Relaxed structures from a DFT study of Ir on Si's site in Si3N4 (P63/m)

They can include metastable forms and reference structures, such as a clean host or a free molecule. Learned potentials proposed many of the starting structures, and made any amorphous part.

A periodic cell (IrN96Si71, charge +1), relaxed in HSE06:
168
Lattice="0 -13.1593 0 11.3963 -6.5797 0 -3.7988 6.5797 11.6104" pbc="T T T"
N 8.615 -15.312 0.678
Si 5.371 -14.676 0.704
Si 10.025 -14.299 0.705
N 5.198 -12.956 0.72
N 1.362 -11.189 0.735
N 8.967 -11.183 0.719
Si -0.216 -10.478 0.719
Si 7.379 -10.488 0.725
N 0 -8.767 0.725
N 4.819 -8.756 0.726
N 7.593 -8.772 0.733
Si 1.592 -8.095 0.726
Si 9.183 -8.102 0.734
Si 6.217 -7.732 0.724
N 1.411 -6.372 0.726
N 9.004 -6.373 0.731
N 5.171 -4.609 0.727
Si 3.583 -3.905 0.726
N 1.017 -2.162 0.744
N 3.787 -2.192 0.719
Si 2.416 -1.145 0.735
Si 7.783 -15.804 2.097
N 6.199 -15.145 2.146
N 10.035 -13.333 2.146
N 10.364 -17.54 2.176
N 2.39 -13.362 2.19
Si 5.169 -12.016 2.176
Si 2.189 -11.644 2.187
Si 9.812 -11.615 2.166
N 3.783 -10.977 2.188
N 6.571 -10.994 2.175
Si 4.01 -9.266 2.169
N 10.024 -8.571 2.176
N 2.433 -8.55 2.174
N 6.202 -6.785 2.181
Si 1.379 -5.424 2.174
Si 8.982 -5.423 2.171
Si 6.007 -5.063 2.173
N 0.008 -4.377 2.181
N 2.776 -4.399 2.176
N 7.603 -4.372 2.206
Si 0.223 -2.669 2.19
N 8.633 -15.191 3.463
Si 5.413 -14.691 3.618
Si 10.088 -14.256 3.599
N 5.216 -12.969 3.628
N 1.326 -11.208 3.647
N 8.971 -11.192 3.625
Si 7.379 -10.505 3.627
Si -0.226 -10.445 3.61
N 0.028 -8.753 3.632
N 4.821 -8.777 3.618
N 7.598 -8.787 3.63
Si 1.623 -8.088 3.627
Si 9.196 -8.146 3.624
Si 6.215 -7.761 3.613
N 1.415 -6.371 3.628
N 9.069 -6.408 3.612
N 5.154 -4.63 3.623
Si 3.575 -3.899 3.625
N 1.029 -2.17 3.639
N 3.815 -2.193 3.636
Si 2.433 -1.152 3.636
Si 5.174 -12.023 5.079
Si 2.197 -11.646 5.082
N 3.789 -10.981 5.079
N 6.573 -10.998 5.08
Si 4.021 -9.27 5.073
N 2.448 -8.545 5.076
N -1.383 -6.775 5.079
N 6.158 -6.831 5.076
Si 9.044 -5.555 5.082
Si 1.381 -5.423 5.079
Si 5.892 -5.141 5.078
Si -1.588 -5.048 5.081
N 7.581 -4.608 5.081
N 0.005 -4.385 5.082
N 2.781 -4.402 5.079
Ir 8.038 -2.856 5.08
Si 0.227 -2.675 5.087
N -1.369 -1.989 5.085
N 6.263 -2.002 5.079
N 2.398 -0.205 5.085
N -1.181 2.338 5.081
N 5.215 -12.969 6.532
N 1.326 -11.209 6.518
N 8.971 -11.192 6.536
Si 7.379 -10.505 6.533
N 0.027 -8.753 6.524
N 4.821 -8.777 6.528
N 7.599 -8.788 6.532
Si 1.622 -8.087 6.525
Si 9.197 -8.146 6.546
Si 6.216 -7.761 6.537
N 1.415 -6.37 6.529
N 5.154 -4.629 6.533
Si 3.575 -3.899 6.535
N 1.029 -2.17 6.537
N 3.815 -2.193 6.527
Si 5.413 -1.532 6.541
Si 2.432 -1.152 6.535
Si -0.227 -10.445 6.551
Si -1.309 -7.676 6.56
N 9.07 -6.408 6.553
N 8.633 -15.191 6.697
Si 5.168 -12.016 7.982
N 3.782 -10.977 7.97
N 6.57 -10.993 7.985
Si 4.008 -9.266 7.973
N 2.431 -8.55 7.976
N -1.363 -6.752 8.013
N 6.204 -6.784 7.969
Si 1.378 -5.423 7.984
Si 6.007 -5.062 7.982
Si -1.584 -5.035 7.996
N 0.008 -4.377 7.982
N 2.776 -4.399 7.983
N 7.603 -4.372 7.955
Si 0.224 -2.669 7.989
N -1.37 -1.992 7.996
N 6.199 -1.985 8.013
N 2.389 -0.205 7.983
Si -2.413 1.156 7.993
Si 2.188 1.514 7.978
N -1.032 2.199 7.986
Si 7.783 -2.645 8.063
Si 7.379 -10.487 9.433
N -0.003 -8.766 9.429
N 4.82 -8.753 9.412
N 7.595 -8.772 9.431
Si 1.589 -8.094 9.423
Si 6.221 -7.731 9.424
N 1.41 -6.372 9.43
N -2.43 -4.603 9.442
N 5.172 -4.608 9.426
Si 3.583 -3.906 9.435
N 1.017 -2.165 9.439
N 3.786 -2.193 9.443
Si -2.209 -1.524 9.439
Si 2.415 -1.148 9.439
N -2.389 0.206 9.434
N 5.196 0.205 9.439
N 1.362 1.968 9.431
Si -0.216 2.682 9.442
Si -1.373 -7.718 9.454
Si 5.369 -1.517 9.454
N -2.782 4.428 9.481
Si 5.172 -12.003 10.886
N 3.794 -10.96 10.886
N 6.572 -10.983 10.885
Si 4.004 -9.246 10.853
N 2.418 -8.55 10.87
N -1.404 -6.772 10.901
N 6.196 -6.775 10.867
Si 1.375 -5.425 10.882
Si -1.593 -5.051 10.894
Si 6.005 -5.053 10.88
N -0.003 -4.381 10.887
N 2.778 -4.408 10.884
N 7.597 -4.38 10.883
Si 0.211 -2.669 10.886
Si 7.803 -2.664 10.917
N -1.374 -1.967 10.889
N 6.216 -1.969 10.897
N 2.389 -0.199 10.888
Si -2.422 1.156 10.888
Si 2.203 1.523 10.882
N -1.022 2.176 10.887

A periodic cell (IrN96Si71, net moment 1 μB), relaxed in HSE06:
168
Lattice="0 -13.1593 0 11.3963 -6.5797 0 -3.7988 6.5797 11.6104" pbc="T T T"
N 4.848 -8.539 0.576
N 8.621 -15.317 0.732
Si 5.394 -14.729 0.717
Si 10.034 -14.313 0.732
N 5.28 -12.999 0.702
N 1.33 -11.236 0.716
N 8.91 -11.208 0.747
Si -0.228 -10.48 0.721
Si 7.351 -10.436 0.714
N 0.01 -8.776 0.724
N 7.625 -8.747 0.731
Si 1.627 -8.137 0.739
Si 9.217 -8.09 0.725
Si 6.283 -7.656 0.699
N 1.415 -6.403 0.728
N 9.024 -6.369 0.724
N 5.178 -4.61 0.719
Si 3.581 -3.932 0.724
N 1.018 -2.226 0.708
N 3.796 -2.215 0.725
Si 2.402 -1.198 0.71
N 10.37 -17.555 2.177
Si 7.824 -15.824 2.182
N 6.222 -15.157 2.18
N 2.281 -13.464 2.174
N 9.994 -13.366 2.182
Si 5.193 -12.146 2.178
Si 2.068 -11.762 2.175
Si 9.785 -11.649 2.18
N 3.712 -11.298 2.176
N 6.381 -10.825 2.178
Ir 4.264 -9.528 2.177
N 2.438 -8.645 2.177
N 10.049 -8.545 2.174
N 6.266 -6.744 2.176
Si 1.373 -5.457 2.177
Si 8.977 -5.422 2.176
Si 6.02 -5.039 2.177
N -0.015 -4.411 2.176
N 2.774 -4.427 2.177
N 7.61 -4.371 2.178
Si 0.22 -2.701 2.173
N 8.621 -15.317 3.632
Si 5.395 -14.729 3.643
Si 10.034 -14.313 3.632
N 1.33 -11.236 3.633
N 8.91 -11.208 3.613
Si -0.228 -10.48 3.633
Si 7.352 -10.436 3.642
N 0.01 -8.776 3.633
N 7.624 -8.747 3.619
Si 1.627 -8.137 3.615
Si 9.217 -8.089 3.624
N 1.414 -6.402 3.627
N 9.024 -6.369 3.629
N 5.178 -4.609 3.635
Si 3.581 -3.932 3.629
N 1.018 -2.227 3.637
N 3.796 -2.215 3.63
Si 2.402 -1.198 3.637
N 5.281 -12.999 3.654
Si 6.282 -7.656 3.653
N 4.847 -8.538 3.778
N 3.812 -10.94 5.045
Si 5.181 -12.001 5.083
Si 2.215 -11.635 5.068
N 6.565 -10.959 5.085
Si 4.012 -9.197 5.112
N 2.403 -8.573 5.102
N -1.413 -6.785 5.081
N 6.279 -6.732 5.121
Si 1.367 -5.448 5.074
Si 8.975 -5.423 5.083
Si -1.62 -5.068 5.073
Si 6.022 -5.03 5.096
N -0.022 -4.409 5.073
N 2.77 -4.422 5.082
N 7.612 -4.368 5.08
Si 0.205 -2.699 5.081
Si 7.824 -2.663 5.085
N -1.368 -1.975 5.078
N 6.225 -1.997 5.095
N 2.406 -0.207 5.063
N -1.03 2.186 5.085
N 8.615 -15.319 6.537
N 5.208 -12.953 6.529
N 1.375 -11.189 6.519
N 8.958 -11.192 6.53
Si -0.213 -10.487 6.531
Si 7.38 -10.474 6.537
N -0.01 -8.773 6.543
N 7.598 -8.765 6.53
Si 1.578 -8.103 6.539
Si 9.188 -8.095 6.526
Si -1.379 -7.727 6.537
Si 6.229 -7.711 6.544
N 1.397 -6.379 6.536
N 9.016 -6.372 6.531
N 5.169 -4.6 6.541
Si 3.579 -3.909 6.529
N 1.02 -2.178 6.517
N 3.795 -2.194 6.527
Si 5.387 -1.523 6.535
Si 2.419 -1.151 6.52
N 4.817 -8.72 6.567
Si 5.178 -12.002 7.982
N 3.801 -10.957 7.977
N 6.578 -10.982 7.983
Si 4.008 -9.238 7.998
N 2.418 -8.549 7.989
N -1.409 -6.778 7.987
N 6.199 -6.77 7.999
Si 1.373 -5.426 7.982
Si -1.594 -5.055 7.983
Si 6.005 -5.052 7.993
N -0.003 -4.381 7.986
N 2.773 -4.405 7.982
N 7.597 -4.382 7.984
Si 0.21 -2.664 7.967
Si 7.809 -2.669 7.981
N -1.379 -1.973 7.973
N 6.224 -1.967 7.984
N 2.4 -0.194 7.961
Si -2.421 1.152 7.983
Si 2.21 1.528 7.972
N -1.019 2.17 7.982
Si 7.384 -10.485 9.435
N -0.006 -8.774 9.44
N 7.588 -8.772 9.427
N 4.815 -8.736 9.443
Si 1.585 -8.103 9.437
Si -1.381 -7.731 9.435
Si 6.219 -7.725 9.441
N 1.405 -6.373 9.438
N -2.425 -4.611 9.438
N 5.158 -4.609 9.442
Si 3.58 -3.896 9.427
N 3.8 -2.186 9.427
N 1.019 -2.143 9.397
Si -2.219 -1.524 9.425
Si 5.391 -1.515 9.433
Si 2.431 -1.133 9.418
N -2.397 0.199 9.43
N 5.218 0.208 9.43
N 1.372 1.979 9.423
Si -0.218 2.669 9.434
N -2.779 4.401 9.434
N 2.481 -0.153 10.842
Si 5.177 -12.003 10.88
N 6.568 -10.973 10.879
N 3.813 -10.947 10.887
Si 4.024 -9.241 10.891
N 2.424 -8.577 10.877
N -1.395 -6.787 10.893
N 6.185 -6.783 10.895
Si 1.381 -5.421 10.883
Si -1.585 -5.056 10.891
Si 5.978 -5.067 10.898
N 0.012 -4.361 10.919
N 2.765 -4.38 10.881
N 7.576 -4.409 10.892
Si 7.803 -2.699 10.873
Si 0.213 -2.618 10.853
N -1.395 -1.995 10.863
N 6.23 -1.973 10.88
Si -2.43 1.131 10.89
Si 2.224 1.549 10.869
N -1.027 2.158 10.882

A periodic cell (IrN96Si71, charge -1, net moment 2 μB), relaxed in HSE06:
168
Lattice="0 -13.1593 0 11.3963 -6.5797 0 -3.7988 6.5797 11.6104" pbc="T T T"
N 4.89 -8.557 0.463
N 8.621 -15.311 0.741
Si 5.394 -14.719 0.723
Si 10.04 -14.312 0.735
N 5.292 -12.996 0.707
N 1.327 -11.236 0.718
N 8.912 -11.204 0.746
Si -0.222 -10.478 0.722
Si 7.345 -10.43 0.718
N 0.013 -8.773 0.723
N 7.634 -8.743 0.728
Si 1.64 -8.137 0.739
Si 9.218 -8.087 0.725
Si 6.272 -7.667 0.683
N 1.411 -6.399 0.721
N 9.033 -6.365 0.724
N 5.179 -4.614 0.718
Si 3.585 -3.932 0.724
N 1.021 -2.235 0.703
N 3.796 -2.214 0.726
Si 2.399 -1.197 0.714
N 10.366 -17.544 2.177
Si 7.822 -15.826 2.187
N 6.221 -15.163 2.183
N 2.263 -13.469 2.172
N 9.996 -13.363 2.185
Si 5.161 -12.115 2.18
Si 2.104 -11.749 2.175
Si 9.783 -11.646 2.181
N 3.704 -11.305 2.184
N 6.391 -10.821 2.177
Ir 4.294 -9.458 2.173
N 2.452 -8.6 2.176
N 10.056 -8.54 2.172
N 6.254 -6.756 2.176
Si 1.374 -5.461 2.177
Si 8.981 -5.419 2.176
Si 6.019 -5.052 2.177
N -0.014 -4.413 2.174
N 2.777 -4.43 2.177
N 7.608 -4.375 2.181
Si 0.222 -2.703 2.168
N 8.621 -15.312 3.634
Si 5.396 -14.72 3.643
Si 10.04 -14.312 3.634
N 1.326 -11.236 3.632
N 8.911 -11.205 3.614
Si -0.222 -10.478 3.633
Si 7.344 -10.43 3.638
N 0.014 -8.773 3.636
N 7.633 -8.743 3.619
Si 1.64 -8.137 3.614
Si 9.217 -8.087 3.619
N 1.41 -6.399 3.632
N 9.033 -6.365 3.627
N 5.179 -4.612 3.637
Si 3.585 -3.932 3.63
N 1.021 -2.236 3.632
N 3.797 -2.214 3.631
Si 2.4 -1.197 3.63
N 5.295 -12.997 3.653
Si 6.27 -7.668 3.668
N 4.893 -8.564 3.891
Si 5.181 -12.005 5.081
Si 2.217 -11.637 5.06
N 3.81 -10.957 5.084
N 6.57 -10.969 5.086
Si 4.018 -9.216 5.135
N 2.403 -8.581 5.109
N -1.414 -6.784 5.084
N 6.307 -6.719 5.133
Si 1.366 -5.449 5.076
Si 8.975 -5.421 5.081
Si -1.623 -5.067 5.073
Si 6.029 -5.029 5.098
N -0.024 -4.41 5.071
N 2.771 -4.423 5.083
N 7.616 -4.36 5.08
Si 0.203 -2.701 5.072
Si 7.824 -2.657 5.085
N -1.368 -1.973 5.074
N 6.223 -1.999 5.097
N 2.4 -0.212 5.059
N -1.032 2.192 5.086
N 8.613 -15.315 6.539
N 5.214 -12.957 6.533
N 1.372 -11.195 6.518
N 8.956 -11.193 6.531
Si -0.212 -10.488 6.53
Si 7.376 -10.475 6.535
N -0.011 -8.773 6.548
N 7.592 -8.766 6.528
Si 1.581 -8.108 6.54
Si 9.182 -8.096 6.519
Si -1.378 -7.726 6.539
Si 6.217 -7.714 6.543
N 1.397 -6.382 6.538
N 9.022 -6.371 6.529
N 5.17 -4.597 6.543
Si 3.58 -3.911 6.53
N 1.019 -2.181 6.502
N 3.793 -2.196 6.527
Si 5.385 -1.524 6.536
Si 2.416 -1.152 6.514
N 4.81 -8.724 6.604
Si 0.205 -2.666 7.948
Si 5.178 -12.003 7.983
N 3.799 -10.96 7.996
N 6.577 -10.983 7.984
Si 4.004 -9.241 8.019
N 2.411 -8.556 7.998
N -1.41 -6.779 7.99
N 6.199 -6.77 8.002
Si 1.371 -5.429 7.984
Si -1.596 -5.055 7.984
Si 6.006 -5.054 7.993
N -0.005 -4.384 7.971
N 2.775 -4.41 7.981
N 7.598 -4.383 7.981
Si 7.807 -2.67 7.981
N -1.386 -1.977 7.964
N 6.222 -1.971 7.986
N 2.399 -0.197 7.955
Si -2.42 1.151 7.981
Si 2.209 1.524 7.97
N -1.02 2.172 7.982
Si 7.384 -10.485 9.436
N -0.009 -8.775 9.444
N 7.586 -8.772 9.423
Si 1.582 -8.104 9.442
Si -1.383 -7.731 9.438
Si 6.218 -7.724 9.443
N 1.408 -6.377 9.438
N -2.429 -4.616 9.439
N 5.16 -4.608 9.442
Si 3.578 -3.897 9.43
N 3.797 -2.188 9.425
N 1.013 -2.147 9.361
Si -2.218 -1.528 9.422
Si 5.387 -1.516 9.435
Si 2.421 -1.137 9.417
N -2.396 0.198 9.426
N 5.225 0.208 9.431
N 1.371 1.978 9.422
Si -0.217 2.669 9.434
N -2.78 4.399 9.431
N 4.812 -8.73 9.458
Si 0.219 -2.635 10.831
N 2.512 -0.14 10.827
Si 5.176 -12 10.882
N 6.566 -10.969 10.879
N 3.816 -10.94 10.894
Si 4.022 -9.236 10.903
N 2.421 -8.579 10.882
N -1.403 -6.791 10.894
N 6.186 -6.782 10.898
Si 1.381 -5.424 10.889
Si -1.583 -5.056 10.898
Si 5.976 -5.066 10.9
N 0.01 -4.376 10.884
N 2.771 -4.389 10.88
N 7.576 -4.409 10.885
Si 7.803 -2.7 10.871
N -1.396 -2.002 10.853
N 6.233 -1.971 10.879
Si -2.431 1.131 10.888
Si 2.23 1.55 10.867
N -1.027 2.158 10.881

A periodic cell (IrN96Si71, charge +1), relaxed in DD-r2SCAN (24.8% exact exchange):
168
Lattice="0 -13.1054 0 11.3496 -6.5527 0 -3.7832 6.5527 11.5686" pbc="T T T"
N 8.578 -15.25 0.674
Si 5.348 -14.613 0.7
Si 9.983 -14.242 0.701
N 5.177 -12.899 0.717
N 1.359 -11.143 0.732
N 8.934 -11.138 0.716
Si -0.212 -10.435 0.716
Si 7.352 -10.445 0.721
N 0 -8.73 0.721
N 4.798 -8.72 0.723
N 7.563 -8.736 0.73
Si 1.586 -8.059 0.723
Si 9.145 -8.066 0.731
Si 6.191 -7.702 0.721
N 1.406 -6.343 0.723
N 8.967 -6.344 0.728
N 5.153 -4.59 0.724
Si 3.572 -3.889 0.723
N 1.011 -2.154 0.741
N 3.772 -2.182 0.716
Si 2.406 -1.142 0.732
Si 7.749 -15.739 2.087
N 6.173 -15.081 2.138
N 9.994 -13.28 2.137
N 10.324 -17.466 2.168
N 2.381 -13.309 2.181
Si 5.15 -11.964 2.167
Si 2.182 -11.598 2.178
Si 9.774 -11.57 2.157
N 3.769 -10.931 2.178
N 6.547 -10.947 2.166
Si 3.992 -9.227 2.161
N 2.421 -8.513 2.165
N 9.982 -8.534 2.167
N 6.177 -6.759 2.173
Si 1.376 -5.398 2.166
Si 8.949 -5.398 2.163
Si 5.984 -5.044 2.164
N 0.009 -4.359 2.173
N 2.768 -4.379 2.168
N 7.572 -4.354 2.197
Si 0.219 -2.657 2.181
N 8.598 -15.132 3.448
Si 5.39 -14.627 3.603
Si 10.045 -14.199 3.584
N 5.195 -12.913 3.613
N 1.324 -11.162 3.633
N 8.938 -11.148 3.611
Si 7.353 -10.462 3.613
Si -0.221 -10.403 3.597
N 7.568 -8.751 3.616
N 0.028 -8.717 3.618
N 4.8 -8.741 3.604
Si 1.615 -8.052 3.613
Si 9.158 -8.109 3.611
Si 6.189 -7.731 3.6
N 9.032 -6.379 3.599
N 1.41 -6.342 3.614
N 5.136 -4.61 3.609
Si 3.564 -3.883 3.611
N 1.023 -2.162 3.625
N 3.799 -2.183 3.621
Si 2.421 -1.148 3.622
Si 5.155 -11.971 5.06
Si 2.19 -11.601 5.063
N 6.55 -10.951 5.061
N 3.775 -10.935 5.06
Si 4.002 -9.231 5.054
N 2.436 -8.509 5.057
N 6.134 -6.805 5.057
N -1.378 -6.75 5.06
Si 9.011 -5.53 5.063
Si 1.378 -5.398 5.06
Si 5.871 -5.122 5.059
Si -1.58 -5.03 5.062
N 7.551 -4.589 5.062
N 0.005 -4.367 5.063
N 2.772 -4.382 5.06
Ir 8.001 -2.842 5.061
Si 0.223 -2.663 5.068
N -1.365 -1.98 5.066
N 6.233 -1.988 5.06
N 2.389 -0.206 5.067
N -1.168 2.325 5.062
N 5.194 -12.913 6.508
N 1.324 -11.162 6.494
N 8.938 -11.148 6.512
Si 7.353 -10.462 6.508
Si -0.222 -10.403 6.527
N 7.569 -8.751 6.508
N 0.027 -8.717 6.5
N 4.8 -8.741 6.503
Si 1.614 -8.051 6.5
Si 9.159 -8.109 6.522
Si 6.19 -7.731 6.513
Si -1.305 -7.646 6.537
N 9.032 -6.379 6.528
N 1.41 -6.341 6.505
N 5.136 -4.61 6.508
Si 3.564 -3.883 6.511
N 1.023 -2.162 6.512
N 3.799 -2.183 6.503
Si 5.389 -1.522 6.518
Si 2.421 -1.149 6.511
N 8.598 -15.132 6.674
N 3.768 -10.931 7.941
Si 3.99 -9.226 7.944
N 2.42 -8.514 7.947
N 6.179 -6.758 7.939
N 7.573 -4.354 7.925
Si 2.181 1.506 7.949
Si 5.15 -11.963 7.953
N 6.546 -10.946 7.955
N -1.356 -6.727 7.984
Si 1.376 -5.398 7.954
Si -1.576 -5.017 7.967
Si 5.984 -5.043 7.952
N 0.009 -4.359 7.952
N 2.768 -4.379 7.954
Si 0.221 -2.657 7.96
Si 7.749 -2.634 8.035
N -1.366 -1.982 7.966
N 6.173 -1.975 7.983
N 2.38 -0.206 7.954
Si -2.4 1.154 7.963
N -1.025 2.191 7.956
Si 7.353 -10.444 9.399
N -0.002 -8.73 9.395
N 4.799 -8.718 9.377
N 7.565 -8.736 9.396
Si 1.582 -8.058 9.388
Si -1.368 -7.688 9.42
Si 6.194 -7.701 9.389
N 1.405 -6.343 9.395
N -2.417 -4.585 9.408
N 5.154 -4.589 9.391
Si 3.572 -3.89 9.4
N 1.012 -2.157 9.405
N 3.772 -2.183 9.409
Si -2.2 -1.514 9.404
Si 5.347 -1.508 9.42
Si 2.404 -1.145 9.404
N -2.379 0.208 9.399
N 5.175 0.207 9.405
N 1.36 1.96 9.396
Si -0.212 2.671 9.407
N -2.772 4.409 9.447
Si 5.154 -11.951 10.846
N 3.779 -10.915 10.846
N 6.548 -10.936 10.845
Si 3.986 -9.207 10.812
N 2.407 -8.514 10.83
N 6.171 -6.749 10.826
Si 1.372 -5.399 10.842
Si 5.982 -5.034 10.839
N -0.002 -4.363 10.847
N 2.77 -4.388 10.844
N 7.566 -4.361 10.843
Si 0.208 -2.657 10.846
N -1.37 -1.957 10.849
N 2.38 -0.2 10.848
Si -2.409 1.154 10.848
Si 2.196 1.514 10.842
N -1.015 2.169 10.847
N -1.397 -6.746 10.861
Si -1.585 -5.033 10.854
Si 7.769 -2.652 10.878
N 6.189 -1.959 10.858

A periodic cell (IrN96Si71, net moment 1 μB), relaxed in DD-r2SCAN (24.8% exact exchange):
168
Lattice="0 -13.1054 0 11.3496 -6.5527 0 -3.7832 6.5527 11.5686" pbc="T T T"
N 4.828 -8.504 0.57
N 8.584 -15.254 0.729
Si 5.372 -14.665 0.714
Si 9.992 -14.254 0.729
N 5.26 -12.942 0.699
N 1.329 -11.188 0.714
N 8.878 -11.161 0.743
Si -0.223 -10.436 0.718
Si 7.325 -10.393 0.711
N 0.01 -8.738 0.721
N 7.594 -8.71 0.727
Si 1.619 -8.098 0.735
Si 9.179 -8.052 0.722
Si 6.257 -7.624 0.695
N 1.409 -6.371 0.724
N 8.988 -6.339 0.721
N 5.16 -4.591 0.716
Si 3.571 -3.915 0.721
N 1.012 -2.217 0.705
N 3.781 -2.204 0.721
Si 2.391 -1.194 0.708
N 10.331 -17.479 2.169
Si 7.79 -15.758 2.174
N 6.194 -15.093 2.172
N 2.271 -13.411 2.165
N 9.954 -13.312 2.174
Si 5.175 -12.093 2.17
Si 2.062 -11.716 2.167
Si 9.747 -11.602 2.172
N 3.698 -11.255 2.17
N 6.362 -10.783 2.17
Ir 4.241 -9.485 2.169
N 2.423 -8.602 2.169
N 10.006 -8.507 2.166
N 6.241 -6.718 2.168
Si 1.37 -5.431 2.169
Si 8.944 -5.396 2.168
Si 5.997 -5.019 2.169
N -0.014 -4.391 2.168
N 2.766 -4.407 2.168
N 7.58 -4.352 2.17
Si 0.217 -2.688 2.164
N 8.584 -15.254 3.619
Si 5.373 -14.665 3.63
Si 9.992 -14.254 3.619
N 5.261 -12.942 3.641
N 1.329 -11.188 3.619
N 8.878 -11.161 3.6
Si -0.223 -10.436 3.62
Si 7.326 -10.393 3.628
N 0.009 -8.738 3.62
N 7.593 -8.71 3.606
Si 1.619 -8.098 3.603
Si 9.178 -8.052 3.61
Si 6.256 -7.624 3.64
N 1.408 -6.371 3.614
N 8.988 -6.339 3.615
N 5.16 -4.59 3.621
Si 3.571 -3.916 3.616
N 1.013 -2.218 3.624
N 3.782 -2.204 3.617
Si 2.391 -1.194 3.623
N 4.828 -8.504 3.767
Si 2.208 -11.588 5.048
N 3.797 -10.893 5.026
N 2.397 -0.207 5.044
Si 5.163 -11.948 5.064
N 6.541 -10.912 5.066
Si 3.993 -9.157 5.096
N 2.393 -8.534 5.084
N -1.407 -6.757 5.063
N 6.254 -6.705 5.102
Si 1.364 -5.422 5.056
Si 8.942 -5.397 5.064
Si -1.611 -5.048 5.055
Si 6 -5.01 5.077
N -0.021 -4.388 5.055
N 2.762 -4.401 5.063
N 7.582 -4.348 5.061
Si 0.202 -2.685 5.062
Si 7.789 -2.65 5.066
N -1.364 -1.963 5.059
N 6.198 -1.987 5.076
N -1.022 2.18 5.067
N 8.579 -15.256 6.513
N 5.188 -12.895 6.505
N 1.373 -11.142 6.495
N 8.924 -11.145 6.507
Si -0.208 -10.442 6.507
Si 7.354 -10.43 6.513
N -0.009 -8.735 6.519
N 4.796 -8.683 6.544
N 7.568 -8.728 6.506
Si 1.572 -8.065 6.515
Si 9.151 -8.057 6.502
Si -1.375 -7.696 6.513
Si 6.203 -7.68 6.521
N 1.392 -6.349 6.513
N 8.98 -6.342 6.507
N 5.151 -4.58 6.517
Si 3.569 -3.892 6.505
N 1.015 -2.168 6.492
N 3.78 -2.183 6.503
Si 5.364 -1.512 6.511
Si 2.409 -1.146 6.496
N 3.787 -10.91 7.948
Si 0.207 -2.65 7.937
N -1.375 -1.962 7.944
N 2.391 -0.193 7.931
Si 2.203 1.521 7.943
Si 5.16 -11.948 7.953
N 6.554 -10.934 7.954
Si 3.99 -9.198 7.97
N 2.407 -8.51 7.961
N -1.402 -6.751 7.958
N 6.175 -6.743 7.97
Si 1.37 -5.4 7.953
Si -1.586 -5.035 7.954
Si 5.983 -5.032 7.963
N -0.002 -4.361 7.957
N 2.765 -4.384 7.953
N 7.567 -4.362 7.955
Si 7.775 -2.655 7.952
N 6.198 -1.956 7.955
Si -2.408 1.152 7.954
N -1.011 2.165 7.953
Si 7.358 -10.44 9.401
N -0.005 -8.736 9.406
N 4.794 -8.7 9.409
N 7.558 -8.734 9.392
Si 1.578 -8.065 9.403
Si -1.376 -7.7 9.401
Si 6.193 -7.693 9.406
N 1.4 -6.343 9.404
N -2.412 -4.591 9.405
N 5.14 -4.589 9.408
Si 3.569 -3.878 9.393
N 3.786 -2.176 9.393
N 1.014 -2.133 9.362
Si -2.21 -1.513 9.39
Si 5.369 -1.504 9.399
Si 2.421 -1.128 9.383
N -2.387 0.203 9.395
N 5.197 0.212 9.396
N 1.37 1.972 9.389
Si -0.213 2.66 9.399
N -2.769 4.383 9.399
Si 5.159 -11.949 10.841
N 3.799 -10.901 10.847
N 6.545 -10.925 10.84
N 2.413 -8.539 10.837
Si 1.379 -5.395 10.844
N 2.757 -4.359 10.842
Si 7.769 -2.686 10.833
Si 0.21 -2.604 10.81
N -1.39 -1.983 10.822
N 6.204 -1.962 10.84
N 2.472 -0.153 10.801
Si 2.217 1.542 10.829
N -1.02 2.152 10.842
Si 4.005 -9.201 10.851
N -1.389 -6.76 10.853
N 6.161 -6.756 10.856
Si -1.576 -5.036 10.852
Si 5.956 -5.047 10.858
N 7.547 -4.389 10.851
N 0.013 -4.34 10.88
Si -2.417 1.131 10.85
